Relaxed structures from a DFT study of gaseous Mo(CO)5(PF3); name: pentacarbonyl(trifluorophosphine)molybdenum

They can include metastable forms and fragments. An ion may have rearranged or come apart. Learned potentials proposed many of the starting structures.

The neutral form of Mo(CO)5(PF3) (5 C, 3 F, 1 Mo, 5 O and 1 P atoms, singlet), relaxed in ωB97X-D3(BJ):
15
pbc="F F F"
Mo 0.175 -0.274 0.29
C 1.695 1.08 0.562
O 2.534 1.839 0.711
C 1.043 -1.546 1.654
O 1.524 -2.252 2.408
C -1.356 -1.621 0.007
O -2.206 -2.363 -0.156
C 1.236 -1.164 -1.229
O 1.82 -1.654 -2.077
C -0.889 0.631 1.8
O -1.478 1.141 2.633
F -1.322 2.576 -0.789
P -0.791 1.182 -1.265
F 0.07 1.685 -2.472
F -2.055 0.74 -2.077

The cation of Mo(CO)5(PF3) (5 C, 3 F, 1 Mo, 5 O and 1 P atoms, charge +1, doublet), relaxed in ωB97X-D3(BJ):
15
pbc="F F F"
Mo 0.174 -0.279 0.285
C 1.811 1.005 0.665
O 2.693 1.679 0.867
C 1.036 -1.56 1.729
O 1.497 -2.229 2.511
C -1.481 -1.538 -0.088
O -2.379 -2.191 -0.287
C 1.329 -1.031 -1.317
O 1.949 -1.408 -2.18
C -0.97 0.503 1.881
O -1.581 0.909 2.738
F -0.852 2.693 -0.955
P -0.806 1.2 -1.349
F -0.145 1.286 -2.743
F -2.276 0.961 -1.758

The anion of Mo(CO)5(PF3) (5 C, 3 F, 1 Mo, 5 O and 1 P atoms, charge -1, doublet), relaxed in ωB97X-D3(BJ):
15
pbc="F F F"
Mo 0.141 -0.459 0.379
C 1.459 1.088 0.39
O 2.19 1.981 0.378
C 1.154 -1.489 1.712
O 1.78 -2.068 2.497
C -1.298 -1.891 0.207
O -2.098 -2.723 0.131
C 1.137 -1.316 -1.175
O 1.695 -1.815 -2.052
C -0.973 0.464 1.81
O -1.609 0.974 2.626
F -0.936 2.617 -0.598
P -0.937 1.244 -1.407
F 0.299 1.532 -2.373
F -2.003 1.86 -2.524
